Relaxed point defects in Sc2Ni2In (P4/mbm)

Each is one defect in a periodic cell, named by the atoms that it adds and removes. Nearby atoms may have rearranged, and its site needn't be the most stable one. Unless it was free, the lattice is the bulk crystal's, which may come from another functional.

One interstitial H atom (HIn4Ni8Sc8), relaxed in r2SCAN with the lattice free:
21
Lattice="0 0 -6.6673 -7.1391 0.0202 16.6683 -0.0202 7.1391 -16.6683" pbc="T T T"
Sc -2.365 5.931 -15.003
Ni -0.908 4.474 -13.364
Sc -2.356 5.922 -11.669
Ni -0.908 4.474 -9.974
Ni -4.458 6.266 -9.999
Sc -1.228 2.375 -8.335
In -3.582 3.583 -6.66
Ni -4.458 6.266 -6.672
Sc -1.225 2.384 -5.002
In -3.582 3.583 -3.344
Sc -5.957 4.811 -1.668
Ni -2.679 0.885 0.002
Sc -4.765 1.212 1.666
Sc -5.948 4.815 1.666
Ni -2.679 0.885 3.329
Ni -6.254 2.701 3.286
Sc -4.753 1.2 4.999
H -6.254 2.701 4.999
Ni -6.254 2.701 6.713
In -7.136 0.029 9.991
In -7.136 0.029 13.342
